Relaxed structures from a DFT study of one Pb atom on free-standing monolayer 1H-MoS2 with one S vacancy in the upper face

They can include metastable forms and reference structures, such as a clean host or a free molecule. Learned potentials proposed many of the starting structures, and made any amorphous part.

A slab (Mo27PbS53), relaxed in r2SCAN+rVV10:
81
Lattice="14.2758 8.2421 0 -14.2758 8.2421 0 0 0 17" pbc="T T F"
S -0.001 0.021 6.503
S -1.594 2.786 6.514
S 1.592 2.786 6.514
S -11.086 8.262 6.513
S 11.084 8.261 6.513
S -1.598 13.745 6.514
S 1.596 13.745 6.514
S -4.762 2.771 6.557
S 4.76 2.771 6.557
S -9.511 5.512 6.551
S -6.343 5.517 6.561
S -3.177 5.519 6.558
S -0.001 5.526 6.551
S 3.174 5.519 6.558
S 6.341 5.517 6.561
S 9.508 5.512 6.551
S -7.928 8.266 6.558
S -4.76 8.264 6.566
S -1.589 8.267 6.561
S 1.587 8.267 6.561
S 4.757 8.264 6.566
S 7.926 8.266 6.558
S -6.347 11.009 6.561
S -3.174 11.008 6.558
S -0.001 11.009 6.557
S 3.172 11.008 6.558
S 6.345 11.009 6.561
Mo -1.584 0.935 8.028
Mo 1.582 0.935 8.028
Mo -0.001 14.679 8.029
Mo -6.345 3.685 8.117
Mo -3.168 3.68 8.105
Mo -0.001 3.675 8.086
Mo 3.166 3.68 8.105
Mo 6.343 3.685 8.117
Mo -11.114 6.438 8.087
Mo -7.933 6.433 8.113
Mo -4.758 6.431 8.12
Mo -1.588 6.432 8.113
Mo 1.585 6.432 8.113
Mo 4.756 6.431 8.12
Mo 7.93 6.433 8.113
Mo 11.111 6.438 8.087
Mo -9.525 9.178 8.104
Mo -6.348 9.18 8.12
Mo -3.173 9.182 8.12
Mo -0.001 9.181 8.117
Mo 3.171 9.182 8.12
Mo 6.346 9.18 8.12
Mo 9.523 9.178 8.104
Mo -4.759 11.927 8.113
Mo -1.585 11.934 8.105
Mo 1.583 11.934 8.105
Mo 4.757 11.927 8.113
S -1.557 2.726 9.64
S 1.554 2.726 9.64
S -11.157 8.26 9.64
S 11.155 8.26 9.64
S -1.565 13.807 9.64
S 1.562 13.807 9.64
S -4.752 2.764 9.663
S 4.75 2.765 9.663
S -9.531 5.524 9.657
S -6.348 5.516 9.674
S -3.167 5.507 9.67
S -0.001 5.502 9.657
S 3.165 5.507 9.67
S 6.346 5.516 9.674
S 9.529 5.524 9.657
S -7.944 8.264 9.67
S -4.76 8.264 9.677
S -1.586 8.262 9.674
S 1.584 8.262 9.674
S 4.758 8.264 9.677
S 7.941 8.264 9.67
S -6.345 11.014 9.674
S -3.168 11.022 9.67
S -0.001 11.02 9.664
S 3.166 11.022 9.67
S 6.343 11.014 9.674
Pb 0 0.021 10.497

A slab (Mo27PbS53), relaxed in r2SCAN+rVV10:
81
Lattice="14.2758 8.2421 0 -14.2758 8.2421 0 0 0 17" pbc="T T F"
Pb -0.002 14.675 5.945
S -0.002 0.07 7.831
S -11.037 8.256 7.823
S 11.034 8.256 7.824
S -1.682 13.687 7.805
S 1.68 13.687 7.805
S -4.774 2.761 7.919
S -1.609 2.787 7.852
S 1.607 2.788 7.852
S 4.771 2.761 7.919
S -9.472 5.491 7.904
S -6.328 5.496 7.936
S -3.176 5.504 7.929
S -0.001 5.507 7.915
S 3.174 5.504 7.929
S 6.326 5.496 7.936
S 9.469 5.492 7.904
S -7.902 8.245 7.922
S -4.757 8.237 7.942
S -1.592 8.234 7.93
S 1.59 8.234 7.93
S 4.754 8.237 7.943
S 7.899 8.245 7.922
S -6.349 10.987 7.933
S -3.192 10.965 7.914
S -0.001 10.956 7.889
S 3.189 10.965 7.914
S 6.347 10.987 7.933
Mo -12.652 9.148 9.324
Mo 12.649 9.148 9.325
Mo -0.001 14.657 9.288
Mo -0.001 3.643 9.431
Mo -11.089 6.444 9.406
Mo 11.086 6.444 9.406
Mo -1.578 11.901 9.428
Mo 1.575 11.901 9.429
Mo -6.345 3.665 9.489
Mo -3.168 3.657 9.462
Mo 3.165 3.657 9.462
Mo 6.343 3.665 9.488
Mo -7.919 6.414 9.479
Mo -4.751 6.408 9.499
Mo -1.585 6.405 9.484
Mo 1.582 6.405 9.484
Mo 4.748 6.408 9.499
Mo 7.916 6.414 9.479
Mo -9.513 9.157 9.45
Mo -6.34 9.16 9.495
Mo -3.17 9.158 9.49
Mo -0.001 9.157 9.473
Mo 3.168 9.158 9.49
Mo 6.337 9.16 9.495
Mo 9.51 9.157 9.451
Mo -4.758 11.912 9.472
Mo 4.755 11.912 9.473
S -1.538 13.83 10.92
S 1.535 13.83 10.921
S -1.548 2.654 10.969
S 1.545 2.654 10.968
S -9.544 5.52 11.006
S -6.345 5.494 11.05
S -3.157 5.471 11.043
S -0.001 5.455 11.02
S 3.155 5.471 11.043
S 6.342 5.494 11.05
S 9.541 5.52 11.006
S -11.177 8.243 10.968
S -7.947 8.246 11.036
S -1.579 8.242 11.042
S 1.576 8.242 11.042
S 7.944 8.246 11.036
S 11.174 8.243 10.969
S -9.534 10.975 11.024
S -6.337 11 11.043
S -3.149 11.018 11.021
S -0.002 11.022 11.006
S 3.147 11.018 11.022
S 6.335 11 11.044
S 9.532 10.976 11.025
S -4.752 8.245 11.054
S 4.749 8.245 11.055

A slab (Mo27PbS53), relaxed in r2SCAN+rVV10:
81
Lattice="14.2758 8.2421 0 -14.2758 8.2421 0 0 0 17" pbc="T T F"
Pb -0.709 15.036 5.783
S 1.593 2.743 8.035
S -1.622 2.781 8.007
S -11.101 8.262 8.03
S 11.054 8.26 8.017
S 14.245 8.255 7.992
S -1.607 13.742 8.022
S 1.601 13.71 8.016
S -4.782 2.765 8.08
S 4.753 2.756 8.092
S -9.508 5.495 8.078
S -6.352 5.506 8.095
S -3.189 5.513 8.084
S -0.008 5.509 8.073
S 3.164 5.496 8.095
S 6.326 5.5 8.102
S 9.493 5.506 8.078
S -1.597 8.249 8.091
S 1.583 8.244 8.097
S 4.746 8.243 8.108
S -7.937 8.254 8.093
S -4.773 8.251 8.101
S 7.904 8.251 8.09
S -6.357 10.998 8.099
S -3.188 10.986 8.082
S 0.004 10.979 8.077
S 3.17 10.984 8.093
S 6.333 10.992 8.098
Mo -1.598 0.946 9.508
Mo -12.736 9.119 9.54
Mo 0.069 14.678 9.526
Mo -0.015 3.64 9.59
Mo 3.151 3.65 9.634
Mo -6.355 3.673 9.649
Mo -3.177 3.668 9.621
Mo -11.127 6.423 9.597
Mo -7.941 6.421 9.646
Mo -1.596 6.412 9.639
Mo 1.574 6.407 9.645
Mo 7.921 6.42 9.646
Mo 11.099 6.455 9.598
Mo -9.542 9.162 9.634
Mo -3.18 9.169 9.649
Mo -0.006 9.163 9.645
Mo 9.51 9.171 9.623
Mo -4.76 11.92 9.641
Mo -1.58 11.91 9.608
Mo 1.579 11.923 9.631
Mo 4.747 11.914 9.647
Mo 6.332 3.669 9.656
Mo -4.766 6.418 9.654
Mo 4.742 6.409 9.661
Mo -6.358 9.168 9.657
Mo 3.161 9.163 9.659
Mo 6.334 9.164 9.659
S -1.557 2.688 11.145
S 1.518 2.659 11.143
S 11.177 8.272 11.139
S -1.53 13.825 11.107
S 4.73 2.742 11.2
S -4.753 2.75 11.189
S -9.55 5.519 11.183
S -6.357 5.504 11.207
S -3.172 5.484 11.197
S -0.013 5.46 11.176
S 3.145 5.474 11.206
S 6.339 5.501 11.213
S 9.539 5.525 11.182
S -11.207 8.238 11.151
S -1.593 8.244 11.201
S 1.57 8.24 11.208
S 4.746 8.245 11.217
S -7.962 8.251 11.204
S -4.765 8.253 11.211
S 7.941 8.252 11.202
S -6.346 11.005 11.207
S -3.159 11.02 11.191
S -0.013 11.014 11.187
S 3.153 11.011 11.204
S 6.334 11.002 11.209
S 1.558 13.818 11.17

A slab (Mo27PbS53), relaxed in r2SCAN+rVV10:
81
Lattice="14.2758 8.2421 0 -14.2758 8.2421 0 0 0 17" pbc="T T F"
Pb -0.897 1.291 5.785
S 1.622 2.747 8.034
S -1.581 2.794 7.995
S -14.264 8.246 7.994
S 11.087 8.238 8.022
S -11.096 8.27 8.036
S -1.59 13.717 8.015
S 1.614 13.704 7.998
S -4.769 2.754 8.067
S 4.774 2.756 8.095
S -9.497 5.496 8.066
S -6.339 5.508 8.084
S -3.176 5.524 8.071
S 0.023 5.518 8.068
S 3.193 5.5 8.093
S 6.354 5.498 8.105
S 1.606 8.25 8.089
S 4.774 8.241 8.102
S 7.935 8.243 8.088
S -7.927 8.256 8.091
S -4.758 8.258 8.096
S -1.579 8.254 8.085
S -6.341 10.995 8.102
S -3.17 10.989 8.083
S 0.011 10.983 8.072
S 3.192 10.981 8.079
S 6.354 10.988 8.087
S -4.758 13.734 8.081
Mo -1.56 0.945 9.509
Mo 0.045 14.654 9.495
Mo 1.548 0.904 9.553
Mo -6.336 3.671 9.635
Mo -3.169 3.671 9.601
Mo 0.027 3.651 9.589
Mo 3.175 3.656 9.638
Mo -11.117 6.424 9.584
Mo -7.929 6.419 9.637
Mo -4.752 6.42 9.642
Mo -1.577 6.412 9.628
Mo 1.6 6.415 9.64
Mo 7.949 6.416 9.649
Mo -9.53 9.163 9.636
Mo -3.163 9.167 9.647
Mo 0.013 9.164 9.639
Mo 9.542 9.165 9.62
Mo -4.745 11.912 9.647
Mo -1.57 11.918 9.615
Mo 1.599 11.918 9.613
Mo 4.766 11.913 9.634
Mo -3.141 14.666 9.599
Mo 6.352 3.667 9.66
Mo 4.769 6.411 9.661
Mo -6.345 9.165 9.656
Mo 3.186 9.165 9.65
Mo 6.361 9.163 9.652
S -1.537 2.702 11.128
S -11.195 8.234 11.149
S 11.214 8.262 11.133
S -1.508 13.815 11.123
S 1.56 13.81 11.137
S 1.541 2.679 11.156
S 4.749 2.742 11.205
S -4.729 2.752 11.177
S -9.54 5.517 11.17
S -6.341 5.501 11.196
S -3.157 5.482 11.182
S 0.01 5.471 11.171
S 3.169 5.483 11.205
S 6.363 5.502 11.215
S -7.949 8.244 11.202
S -4.75 8.248 11.206
S -1.572 8.241 11.194
S 1.594 8.247 11.201
S 4.772 8.25 11.212
S 7.97 8.254 11.199
S -6.331 10.998 11.213
S -3.144 11.013 11.196
S 0.014 11.013 11.179
S 3.173 11.014 11.192
S 6.355 11.004 11.198
S -4.712 13.758 11.185
